Relaxed structures from a DFT study of interstitial H in amorphous In-Ga-Zn oxide (In:Ga:Zn = 3:1:1)

They can include metastable forms and reference structures, such as a clean host or a free molecule. Learned potentials proposed many of the starting structures, and made any amorphous part.

A periodic cell (Ga14HIn42O98Zn14, charge +1), relaxed in r2SCAN:
169
Lattice="13.0419 0 0 0 13.0419 0 0 0 13.0419" pbc="T T T"
In 5.14 0.923 0.039
O 3.084 4.19 0.144
In 8.026 12.531 0.133
O 1.665 6.875 0.248
In 6.866 9.662 0.338
O 10.004 12.184 0.431
H 3.066 12.642 0.453
O 9.072 9.494 0.737
O 11.364 1.486 0.793
In 5.059 4.5 0.826
O 5.005 6.59 0.834
O 7.537 4.434 0.945
In 3.321 8.123 0.915
O 6.237 11.664 0.926
O 11.313 4.594 1.03
In 12.885 6.115 1.025
O 1.419 2.281 1.257
O 5.671 2.51 1.287
Ga 9.459 4.877 1.346
In 1.314 10.878 1.321
O 3.812 0.322 1.471
In 12.521 2.958 1.709
O 8.12 1.032 1.767
In 6.915 6.881 1.904
Ga 7.517 2.834 2.04
Zn 2.325 3.969 1.997
O 9.107 6.579 2.07
O 3.28 10.169 2.066
In 10.069 10.715 2.064
O 6.597 8.892 2.356
In 4.762 11.681 2.374
Zn 2.187 1.001 2.477
O 9.331 3.392 2.529
O 0.612 4.652 2.497
In 10.117 1.222 2.562
O 12.737 10.327 2.567
O 1.402 12.394 2.733
O 4.039 4.234 2.754
O 3.159 7.407 2.846
O 12.729 7.182 2.866
O 10.878 12.377 3.216
In 4.763 2.187 3.348
O 8.311 11.403 3.308
Zn 7.452 0.191 3.554
O 11.695 2.328 3.567
O 6.259 5.881 3.604
Zn 9.688 7.454 3.616
O 10.308 9.251 3.574
O 5.537 0.172 3.671
O 6.699 2.768 3.724
Ga 0.101 5.742 3.925
In 3.572 9.154 3.892
In 12.827 12.078 3.881
O 2.892 1.841 4.031
In 4.152 5.95 4.028
In 12.324 8.931 3.97
In 7.159 9.845 4.154
O 5.112 10.573 4.214
Zn 10.394 3.754 4.386
O 9.028 0.845 4.564
O 11.562 5.293 4.723
In 6.704 4.366 5.059
O 1.564 5.771 5.091
In 9.778 11.899 5.117
O 1.984 9.693 5.152
Zn 12.403 1.953 5.387
O 8.732 4.016 5.378
O 3.791 7.579 5.393
Zn 4.989 12.208 5.351
O 9.568 7.341 5.529
O 0.385 0.233 5.596
O 4.683 4.561 5.559
O 6.761 8.416 5.629
O 11.786 11.168 5.586
O 12.792 7.939 5.683
O 8.44 10.507 5.918
O 3.18 12.452 5.94
In 2.334 1.294 6.023
O 0.948 2.857 5.955
In 1.799 7.738 6.08
Zn 8.732 5.754 6.245
O 10.921 2.655 6.353
Ga 1.199 4.557 6.446
In 11.382 6.632 6.42
In 8.968 1.865 6.452
Zn 5.089 8.501 6.476
Ga 2.633 10.823 6.51
O 6.306 12.826 6.55
Zn 8.474 8.678 6.565
O 4.131 2.101 6.839
Ga 12.846 12.007 6.885
O 6.994 2.495 6.97
O 7.024 5.543 7.09
Ga 4.185 3.944 7.197
O 4.212 10.161 7.185
O 9.363 12.869 7.17
Zn 7.691 11.711 7.275
Ga 5.673 1.252 7.408
O 12.784 5.221 7.41
O 1.109 10.871 7.539
O 10.06 5.46 7.629
O 2.494 4.437 7.722
O 1.719 7.412 8.097
In 11.213 3.72 8.183
O 4.678 7.691 8.259
O 12.204 12.917 8.322
O 8.367 8.06 8.387
In 7.384 3.942 8.473
O 11.431 7.773 8.49
O 9.29 2.795 8.639
O 1.865 1.192 8.652
O 5.227 4.184 8.69
In 6.564 6.925 8.657
O 6.903 10.89 8.86
Zn 1.656 3.142 8.96
In 13.02 6.489 9.061
In 4.958 9.892 9.146
In 10.291 12.566 9.123
O 5.306 0.877 9.187
O 12.745 2.783 9.245
O 9.999 10.518 9.261
In 9.719 6.587 9.397
Ga 3.076 7.534 9.367
Zn 1.312 10.229 9.371
Ga 0.024 0.978 9.612
Ga 11.166 9.198 9.698
In 3.35 0.221 9.816
O 7.856 5.639 9.864
O 3.006 9.324 9.948
O 8.559 0.269 10.019
O 11.375 5.302 9.983
In 8.174 9.585 10.055
O 6.313 8.442 10.236
O 1.711 11.92 10.212
Ga 8.753 2.049 10.31
In 6.574 12.472 10.311
O 7.097 2.961 10.382
O 12.812 9.526 10.375
In 4.83 3.315 10.525
O 2.649 3.775 10.521
O 4.585 11.57 10.494
O 1.162 6.92 10.61
O 11.45 0.311 10.795
O 3.819 6.6 10.778
O 9.836 8.274 10.784
O 0.863 1.152 11.35
O 3.874 1.61 11.535
O 9.561 3.088 11.594
In 2.245 5.524 11.738
O 7.552 10.883 11.661
In 11.285 4.314 11.829
In 7.832 4.515 11.763
O 5.708 4.794 11.833
In 5.544 7.177 11.828
Zn 3.507 10.345 11.761
Ga 1.105 12.432 11.826
O 6.82 0.679 12.004
In 0.436 8.344 11.988
In 1.91 2.66 12.24
O 0.316 4.325 12.377
O 9.533 5.605 12.502
Ga 11.42 0.045 12.652
O 4.768 9.083 12.683
O 1.88 9.515 12.847
O 2.634 12 12.825
O 11.81 7.517 12.918
O 7.388 7.558 12.869
In 9.652 7.717 12.897
O 12.864 11.907 12.979

A periodic cell (Ga14HIn42O98Zn14, charge +1), relaxed in HSE06:
169
Lattice="13.0419 0 0 0 13.0419 0 0 0 13.0419" pbc="T T T"
O 3.089 4.199 0.113
In 8 12.528 0.133
O 1.67 6.874 0.263
In 6.906 9.633 0.349
H 3.092 12.618 0.422
O 9.965 12.179 0.454
O 9.097 9.476 0.72
O 11.359 1.447 0.825
In 5.042 4.53 0.824
O 5.023 6.6 0.84
O 7.567 4.405 0.917
In 3.311 8.139 0.921
O 11.314 4.56 1.006
In 12.889 6.08 1
O 6.331 11.572 0.995
O 1.405 2.31 1.216
O 5.661 2.551 1.279
Ga 9.465 4.865 1.337
In 1.326 10.901 1.335
O 3.85 0.304 1.41
In 12.503 2.926 1.722
O 8.121 1.035 1.777
In 6.93 6.876 1.901
Ga 7.539 2.836 2.034
Zn 2.321 3.971 1.974
O 9.096 6.548 2.079
O 3.281 10.214 2.089
In 9.973 10.717 2.093
In 4.8 11.683 2.344
Zn 2.214 1.002 2.387
O 6.684 8.867 2.379
O 9.341 3.389 2.534
O 0.596 4.621 2.485
In 10.117 1.189 2.577
O 4.03 4.265 2.742
O 12.882 10.295 2.672
O 1.291 12.483 2.66
O 12.721 7.121 2.843
O 3.204 7.442 2.845
O 10.867 12.335 3.223
In 4.786 2.21 3.322
O 8.301 11.393 3.356
O 10.341 9.221 3.526
O 5.532 0.184 3.637
Zn 7.455 0.191 3.564
O 11.679 2.309 3.571
O 6.271 5.881 3.599
Zn 9.667 7.445 3.619
O 6.701 2.79 3.706
O 2.915 1.849 3.946
Ga 0.093 5.698 3.915
In 12.329 8.854 3.923
In 3.554 9.18 3.9
In 12.818 12.053 3.901
In 4.182 5.969 4.019
In 7.144 9.84 4.178
O 5.117 10.57 4.192
Zn 10.374 3.744 4.383
O 9.036 0.838 4.585
O 11.567 5.268 4.737
In 6.714 4.378 5.045
O 1.54 5.765 5.091
O 2.012 9.675 5.203
In 9.781 11.913 5.154
Zn 4.982 12.212 5.316
Zn 12.399 1.959 5.397
O 8.717 4.013 5.391
O 3.784 7.572 5.383
O 4.704 4.557 5.545
O 9.575 7.323 5.534
O 0.398 0.238 5.591
O 11.767 11.232 5.63
O 12.794 7.927 5.667
O 6.758 8.437 5.659
In 2.35 1.292 5.899
O 0.971 2.854 5.907
O 8.46 10.507 5.929
O 3.169 12.444 5.895
In 1.798 7.719 6.08
Zn 8.741 5.738 6.278
O 10.914 2.647 6.375
Ga 1.192 4.546 6.44
In 11.397 6.621 6.411
In 8.966 1.858 6.476
Zn 5.066 8.502 6.48
Ga 2.639 10.833 6.534
O 6.313 12.82 6.501
Zn 8.491 8.677 6.565
O 4.126 2.066 6.792
Ga 12.852 12.047 6.91
O 6.998 2.468 6.997
O 7.027 5.538 7.117
Ga 4.181 3.904 7.161
O 4.214 10.174 7.211
O 9.349 12.88 7.205
Zn 7.677 11.707 7.273
Ga 5.668 1.222 7.389
O 12.795 5.219 7.421
O 10.09 5.473 7.633
O 1.118 10.913 7.557
O 2.499 4.397 7.691
O 1.742 7.377 8.091
In 11.203 3.722 8.189
O 4.706 7.695 8.27
O 8.383 8.065 8.397
O 12.193 12.934 8.351
In 7.351 3.929 8.483
O 11.444 7.778 8.498
O 9.274 2.82 8.642
O 1.85 1.195 8.739
O 5.202 4.13 8.669
In 6.594 6.945 8.661
Zn 1.647 3.137 8.95
O 6.907 10.884 8.87
O 5.302 0.78 9.14
In 13.022 6.496 9.062
O 12.726 2.789 9.247
In 4.965 9.9 9.158
In 10.284 12.567 9.154
O 10.002 10.524 9.292
In 9.726 6.591 9.393
Ga 3.098 7.542 9.354
Zn 1.308 10.249 9.39
Ga 0.017 0.992 9.636
Ga 11.168 9.198 9.706
In 3.359 0.216 9.82
O 7.864 5.641 9.857
O 3.013 9.322 9.939
O 8.556 0.287 10.047
O 11.373 5.317 9.983
In 8.179 9.59 10.064
O 6.32 8.444 10.241
O 1.732 11.922 10.247
Ga 8.74 2.07 10.307
In 6.573 12.458 10.312
O 7.081 2.977 10.4
O 12.808 9.528 10.39
In 4.768 3.429 10.539
O 2.608 3.833 10.515
O 4.588 11.56 10.506
O 1.139 6.942 10.619
O 11.439 0.291 10.822
O 3.821 6.607 10.776
O 9.837 8.269 10.781
O 0.829 1.162 11.389
O 3.863 1.678 11.482
O 9.564 3.111 11.577
In 2.234 5.565 11.739
O 7.555 10.873 11.661
In 11.273 4.337 11.817
In 7.836 4.527 11.754
O 5.712 4.826 11.839
In 5.536 7.204 11.837
Zn 3.498 10.344 11.764
Ga 1.089 12.443 11.84
O 6.766 0.634 12.022
In 0.427 8.355 12.002
In 1.854 2.712 12.208
O 0.304 4.371 12.352
O 9.536 5.617 12.501
Ga 11.404 0.011 12.675
O 4.758 9.078 12.703
O 2.619 11.989 12.824
O 11.822 7.505 12.925
O 7.388 7.556 12.868
In 9.671 7.713 12.884
O 1.866 9.505 12.883
In 5.097 1.041 13.03
O 12.851 11.877 12.973

A periodic cell (Ga14HIn42O98Zn14, charge -1), relaxed in r2SCAN:
169
Lattice="13.0419 0 0 0 13.0419 0 0 0 13.0419" pbc="T T T"
In 4.72 0.772 0.013
O 3.085 4.211 0.094
O 1.746 6.904 0.189
H 4.919 11.885 0.178
In 7.886 12.6 0.16
In 7.088 9.562 0.339
O 9.877 12.233 0.471
O 9.242 9.485 0.602
O 11.331 1.458 0.798
In 5.051 4.466 0.793
O 7.548 4.471 0.941
In 12.989 5.992 0.907
O 5.066 6.583 0.865
In 3.324 8.196 0.896
O 11.379 4.48 0.968
O 5.677 2.477 1.142
O 1.467 2.295 1.182
Ga 9.547 4.816 1.329
In 1.415 11.15 1.31
O 6.843 11.28 1.454
In 12.566 2.835 1.726
O 8.107 1.011 1.817
O 3.885 0.544 1.884
In 7.032 6.69 1.874
Ga 7.469 2.802 1.978
Zn 2.383 3.895 1.997
O 9.266 6.531 1.984
O 3.321 10.375 2.109
In 9.785 10.79 2.107
In 4.948 11.729 2.284
O 0.789 12.812 2.424
O 9.313 3.353 2.493
O 0.649 4.551 2.461
Zn 2.117 1.013 2.589
In 10.132 1.161 2.574
O 4.075 4.252 2.741
O 12.861 7.048 2.733
O 7.485 8.565 2.739
O 3.236 7.516 2.82
O 0.335 10.263 2.901
O 10.883 12.295 3.223
In 4.731 2.05 3.253
O 10.437 9.304 3.424
Zn 9.266 7.784 3.484
O 11.674 2.324 3.571
O 6.306 5.841 3.62
O 8.364 11.422 3.62
Zn 7.512 0.237 3.673
O 6.651 2.73 3.664
In 12.361 8.76 3.733
O 5.64 0.105 3.754
Ga 0.129 5.644 3.867
In 3.462 9.28 3.894
In 4.202 6.007 3.992
In 12.83 11.996 3.986
O 2.848 1.935 4.083
O 5.164 10.507 4.175
Zn 10.365 3.754 4.324
In 7.161 9.838 4.364
O 9.112 0.893 4.601
O 11.608 5.222 4.7
In 6.671 4.28 5.044
O 1.575 5.763 5.049
In 9.797 11.912 5.216
O 8.724 4.029 5.344
O 1.996 9.724 5.284
Zn 4.991 12.155 5.348
Zn 12.428 1.969 5.361
O 9.515 7.383 5.426
O 3.766 7.629 5.352
O 0.415 0.261 5.63
O 4.709 4.704 5.593
O 12.769 7.92 5.568
O 11.748 11.293 5.752
O 3.163 12.445 5.825
O 6.725 8.447 5.87
O 0.927 2.887 5.984
In 1.767 7.735 6.036
In 2.378 1.338 6.092
O 8.518 10.467 6.088
Zn 8.685 5.798 6.156
In 11.349 6.639 6.299
O 10.951 2.665 6.367
Ga 1.203 4.587 6.434
In 9.01 1.902 6.475
Zn 4.977 8.549 6.523
Zn 8.523 8.636 6.649
Ga 2.628 10.888 6.592
O 6.297 12.8 6.567
O 4.282 2.169 6.653
O 7.043 2.514 6.962
Ga 12.855 12.14 6.99
O 7.044 5.554 7.11
Ga 4.198 3.97 7.172
O 9.289 12.904 7.215
O 4.223 10.255 7.256
Zn 7.634 11.671 7.328
Ga 5.708 1.271 7.376
O 12.773 5.265 7.379
O 10.041 5.521 7.558
O 1.104 10.983 7.608
O 2.503 4.434 7.699
O 1.707 7.369 8.037
In 11.225 3.791 8.136
O 2.141 1.274 8.332
O 4.643 7.707 8.29
O 12.115 12.994 8.428
In 7.392 3.965 8.479
O 11.417 7.82 8.494
O 8.366 8.068 8.464
In 6.542 6.951 8.639
O 9.319 2.826 8.653
O 5.234 4.173 8.681
Zn 1.663 3.071 8.901
O 6.865 10.89 8.932
In 13.007 6.543 9.029
In 10.168 12.544 9.127
O 5.313 0.928 9.158
O 12.73 2.805 9.241
In 4.898 9.883 9.237
O 9.983 10.513 9.348
In 9.717 6.604 9.375
Ga 3.01 7.562 9.367
Zn 1.331 10.33 9.447
In 3.325 0.24 9.692
Ga 12.679 1.066 9.833
Ga 11.173 9.196 9.765
O 11.369 5.301 9.928
O 7.862 5.649 9.866
O 2.942 9.333 9.909
O 8.471 0.292 10.049
In 8.156 9.586 10.111
O 1.6 12.117 10.119
Ga 8.769 2.061 10.309
O 6.302 8.433 10.274
In 6.506 12.506 10.339
O 7.108 2.965 10.385
O 12.825 9.554 10.408
In 4.84 3.289 10.508
O 2.631 3.797 10.455
O 4.519 11.616 10.479
O 1.201 6.973 10.556
O 3.842 6.656 10.772
O 9.85 8.252 10.819
O 11.189 0.422 10.857
O 0.69 1.232 11.369
O 3.756 1.634 11.427
O 9.565 3.083 11.6
In 2.292 5.549 11.669
O 7.498 10.895 11.692
In 11.293 4.311 11.782
In 7.833 4.529 11.756
O 5.707 4.812 11.801
Ga 1.118 12.506 11.818
In 5.548 7.189 11.863
In 0.555 8.413 12.006
O 6.569 0.636 12.081
In 1.877 2.704 12.179
Zn 3.767 10.752 12.18
O 0.345 4.42 12.273
O 9.584 5.565 12.468
Ga 11.351 13.033 12.707
O 4.878 9.143 12.802
O 12.782 11.849 12.823
O 7.439 7.512 12.885
O 11.931 7.458 12.854
In 9.794 7.642 12.94
O 1.954 9.61 12.932
O 2.586 12.265 12.859

A periodic cell (Ga14HIn42O98Zn14, charge -1), relaxed in HSE06:
169
Lattice="13.0419 0 0 0 13.0419 0 0 0 13.0419" pbc="T T T"
O 3.088 4.199 0.067
O 1.734 6.873 0.2
H 4.939 11.958 0.165
In 7.895 12.584 0.182
In 7.088 9.577 0.315
O 9.875 12.21 0.482
O 9.228 9.477 0.625
O 11.316 1.444 0.827
In 5.038 4.488 0.793
O 7.573 4.461 0.917
In 12.97 5.994 0.917
O 5.073 6.585 0.861
In 3.285 8.203 0.895
O 11.359 4.487 0.96
O 5.694 2.518 1.118
O 1.427 2.31 1.163
Ga 9.527 4.822 1.323
In 1.393 11.138 1.328
O 6.814 11.271 1.437
In 12.535 2.845 1.723
O 3.904 0.591 1.83
O 8.115 1.013 1.822
In 7.029 6.72 1.869
Ga 7.477 2.807 1.968
Zn 2.361 3.911 1.962
O 9.244 6.531 1.978
O 3.31 10.401 2.129
In 9.792 10.777 2.123
In 4.923 11.749 2.257
O 0.803 12.797 2.449
Zn 2.126 1.015 2.534
O 9.309 3.361 2.498
O 0.625 4.552 2.454
In 10.126 1.16 2.599
O 4.049 4.264 2.726
O 12.874 7.048 2.741
O 3.281 7.539 2.813
O 7.494 8.552 2.782
O 0.327 10.276 2.942
In 4.724 2.054 3.24
O 10.874 12.295 3.236
O 10.463 9.282 3.402
Zn 9.267 7.781 3.494
O 11.665 2.326 3.571
O 6.63 2.74 3.639
O 6.3 5.833 3.587
O 8.365 11.409 3.612
O 5.627 0.106 3.714
Zn 7.507 0.22 3.665
In 12.375 8.753 3.738
Ga 0.127 5.64 3.868
In 3.476 9.286 3.896
In 4.217 6.008 3.98
In 12.818 12.012 3.998
O 2.859 1.897 4.066
O 5.166 10.51 4.159
Zn 10.349 3.759 4.324
In 7.15 9.844 4.369
O 9.101 0.884 4.616
O 11.605 5.223 4.694
In 6.681 4.288 5.004
O 1.557 5.757 5.058
In 9.79 11.916 5.221
O 8.705 4.042 5.344
O 3.764 7.606 5.342
O 2.028 9.694 5.303
Zn 4.979 12.165 5.316
Zn 12.426 1.984 5.37
O 9.522 7.373 5.44
O 0.407 0.263 5.645
O 4.739 4.7 5.58
O 12.778 7.91 5.569
O 11.737 11.322 5.76
O 3.16 12.43 5.835
O 6.723 8.472 5.879
O 0.947 2.88 5.966
In 1.775 7.717 6.041
In 2.39 1.325 6.078
O 8.521 10.473 6.076
Zn 8.686 5.791 6.191
In 11.357 6.629 6.283
O 10.937 2.67 6.378
Ga 1.204 4.575 6.438
In 9.014 1.887 6.494
Zn 4.967 8.524 6.528
O 6.313 12.795 6.514
O 4.306 2.149 6.618
Zn 8.526 8.642 6.644
Ga 2.632 10.877 6.603
O 7.065 2.488 6.989
Ga 12.853 12.145 7.004
Ga 4.21 3.94 7.143
O 7.045 5.555 7.144
O 9.299 12.901 7.224
O 4.216 10.233 7.276
Zn 7.626 11.67 7.319
Ga 5.722 1.247 7.358
O 12.779 5.26 7.384
O 10.069 5.54 7.562
O 1.102 10.981 7.607
O 2.52 4.4 7.676
O 1.729 7.33 8.037
In 11.216 3.798 8.141
O 2.199 1.266 8.318
O 4.674 7.686 8.301
In 7.371 3.954 8.486
O 11.427 7.827 8.52
O 8.378 8.075 8.471
O 12.12 12.972 8.466
O 9.316 2.848 8.659
O 5.22 4.123 8.672
In 6.572 6.961 8.655
Zn 1.672 3.042 8.886
O 6.877 10.884 8.935
In 13.007 6.545 9.02
O 5.336 0.84 9.117
In 10.166 12.54 9.136
O 12.725 2.795 9.214
In 4.904 9.888 9.243
In 9.726 6.611 9.377
Ga 3.039 7.551 9.352
O 9.989 10.52 9.376
Zn 1.339 10.324 9.452
In 3.359 0.239 9.691
Ga 11.175 9.2 9.782
Ga 12.638 1.086 9.856
O 11.368 5.306 9.926
O 7.875 5.652 9.863
O 2.956 9.313 9.888
O 8.478 0.313 10.028
In 8.16 9.586 10.107
O 1.676 12.091 10.139
Ga 8.76 2.079 10.309
O 6.302 8.436 10.284
In 6.53 12.5 10.336
O 7.1 2.983 10.394
O 12.824 9.56 10.428
In 4.796 3.373 10.529
O 2.601 3.806 10.459
O 4.553 11.606 10.491
O 1.16 6.968 10.569
O 3.822 6.644 10.782
O 9.846 8.254 10.824
O 11.171 0.437 10.877
O 0.72 1.216 11.337
O 3.788 1.661 11.414
O 9.567 3.108 11.588
In 7.833 4.538 11.748
In 2.256 5.552 11.669
O 7.516 10.888 11.687
In 11.274 4.348 11.783
O 5.709 4.837 11.805
Ga 1.127 12.489 11.812
In 5.521 7.212 11.871
In 0.524 8.397 12.013
O 6.625 0.626 12.078
In 1.857 2.706 12.169
Zn 3.804 10.794 12.199
O 0.321 4.415 12.274
O 9.572 5.59 12.46
Ga 11.341 13.031 12.723
O 4.842 9.146 12.814
O 12.778 11.868 12.816
O 7.411 7.542 12.893
O 11.914 7.456 12.877
In 9.784 7.652 12.943
O 2.561 12.213 12.881
In 4.792 0.847 13.036
O 1.876 9.565 13.003

A periodic cell (Ga14In42O98Zn14), relaxed in r2SCAN:
168
Lattice="13.0419 0 0 0 13.0419 0 0 0 13.0419" pbc="T T T"
In 4.647 0.765 0.005
O 3.088 4.231 0.094
In 7.905 12.575 0.136
O 1.725 6.915 0.208
In 7.024 9.574 0.373
O 9.922 12.23 0.44
O 9.194 9.506 0.609
O 11.382 1.44 0.802
In 5.062 4.454 0.784
O 7.533 4.456 0.934
In 12.97 6.005 0.931
O 5.063 6.573 0.855
In 3.341 8.163 0.903
O 11.377 4.486 0.984
O 5.655 2.452 1.143
O 1.492 2.288 1.179
O 6.455 11.406 1.194
Ga 9.54 4.816 1.33
In 1.473 11.103 1.312
In 12.582 2.846 1.728
O 8.114 0.988 1.784
O 3.918 0.462 1.875
In 7.011 6.688 1.87
Ga 7.471 2.784 1.951
Zn 2.394 3.915 1.986
O 9.233 6.53 1.992
O 3.329 10.31 2.132
In 9.873 10.781 2.072
O 0.908 12.751 2.444
In 10.137 1.164 2.549
O 9.314 3.333 2.471
O 0.66 4.553 2.463
In 4.874 11.713 2.474
Zn 2.14 1.04 2.594
O 4.093 4.23 2.736
O 7.396 8.614 2.651
O 12.85 7.047 2.761
O 3.241 7.466 2.825
O 0.253 10.248 2.832
O 10.902 12.3 3.211
In 4.755 2.049 3.262
O 10.42 9.301 3.438
Zn 9.268 7.774 3.475
O 8.317 11.413 3.47
O 11.678 2.311 3.566
O 6.683 2.704 3.65
O 6.32 5.837 3.628
Zn 7.498 0.242 3.652
In 12.354 8.759 3.773
O 5.627 0.109 3.854
Ga 0.139 5.637 3.877
In 3.47 9.209 3.918
In 4.212 5.969 4.003
In 12.855 11.981 3.966
O 2.881 1.92 4.085
Zn 10.38 3.739 4.322
In 7.174 9.831 4.337
O 5.15 10.473 4.253
O 9.107 0.861 4.593
O 11.625 5.196 4.712
In 6.7 4.259 5.034
O 1.585 5.749 5.058
In 9.805 11.903 5.156
O 8.747 4.017 5.339
O 1.976 9.69 5.265
Zn 12.431 1.949 5.359
O 9.521 7.371 5.414
O 3.77 7.588 5.375
Zn 5.002 12.113 5.465
O 0.416 0.237 5.62
O 4.731 4.652 5.58
O 12.77 7.905 5.593
O 11.752 11.265 5.717
O 6.748 8.443 5.85
O 3.147 12.418 5.812
O 0.943 2.862 5.961
O 8.523 10.476 6.009
In 2.384 1.313 6.098
In 1.766 7.707 6.058
Zn 8.695 5.787 6.157
In 11.354 6.611 6.305
O 10.966 2.643 6.378
Ga 1.21 4.557 6.43
In 9.03 1.878 6.478
Zn 5 8.53 6.503
Zn 8.544 8.644 6.632
Ga 2.606 10.859 6.571
O 6.328 12.781 6.624
O 4.286 2.136 6.675
O 7.065 2.51 6.952
Ga 12.842 12.111 6.971
O 7.053 5.545 7.109
Ga 4.211 3.944 7.167
O 4.221 10.247 7.219
O 9.326 12.888 7.231
Zn 7.704 11.664 7.327
Ga 5.737 1.272 7.388
O 12.797 5.25 7.392
O 10.054 5.495 7.559
O 1.097 10.955 7.605
O 2.519 4.421 7.688
O 1.721 7.426 8.074
In 11.247 3.765 8.152
O 2.13 1.257 8.345
O 4.657 7.739 8.298
O 8.392 8.063 8.444
O 12.144 12.961 8.428
In 7.407 3.954 8.481
O 11.433 7.804 8.494
In 6.566 6.95 8.628
O 9.331 2.807 8.661
O 5.25 4.158 8.673
Zn 1.679 3.07 8.906
O 6.919 10.869 8.912
In 13.025 6.532 9.036
O 5.35 0.931 9.17
In 4.96 9.878 9.172
In 10.198 12.543 9.159
O 12.755 2.774 9.254
O 9.995 10.507 9.334
In 9.733 6.593 9.366
Ga 3.028 7.593 9.393
Zn 1.311 10.328 9.444
In 3.369 0.235 9.668
Ga 11.182 9.189 9.747
Ga 12.759 1.02 9.824
O 11.383 5.288 9.932
O 7.877 5.639 9.86
O 2.984 9.375 9.985
O 8.508 0.278 10.143
In 8.183 9.568 10.124
O 1.668 12.088 10.148
Ga 8.788 2.063 10.319
O 6.33 8.42 10.258
In 6.529 12.476 10.32
O 7.12 2.951 10.401
O 12.822 9.56 10.417
O 4.559 11.586 10.428
In 4.839 3.302 10.505
O 2.632 3.833 10.451
O 1.192 6.995 10.576
O 3.844 6.663 10.774
O 9.864 8.242 10.814
O 11.272 0.386 10.864
O 0.77 1.21 11.37
O 3.746 1.655 11.406
O 9.577 3.08 11.617
In 2.289 5.575 11.68
O 7.526 10.876 11.695
In 11.294 4.316 11.794
In 7.839 4.527 11.752
O 5.712 4.816 11.792
In 5.563 7.18 11.848
Zn 3.57 10.46 11.845
Ga 1.29 12.531 11.863
In 0.505 8.407 12.026
O 6.446 0.505 12.118
In 1.866 2.747 12.166
O 0.342 4.426 12.289
O 9.577 5.567 12.483
O 4.835 9.109 12.746
Ga 11.436 13.021 12.705
O 2.856 12.18 12.796
O 7.432 7.525 12.884
O 11.894 7.47 12.892
In 9.752 7.656 12.935
O 1.944 9.598 12.903
O 12.934 11.893 12.859
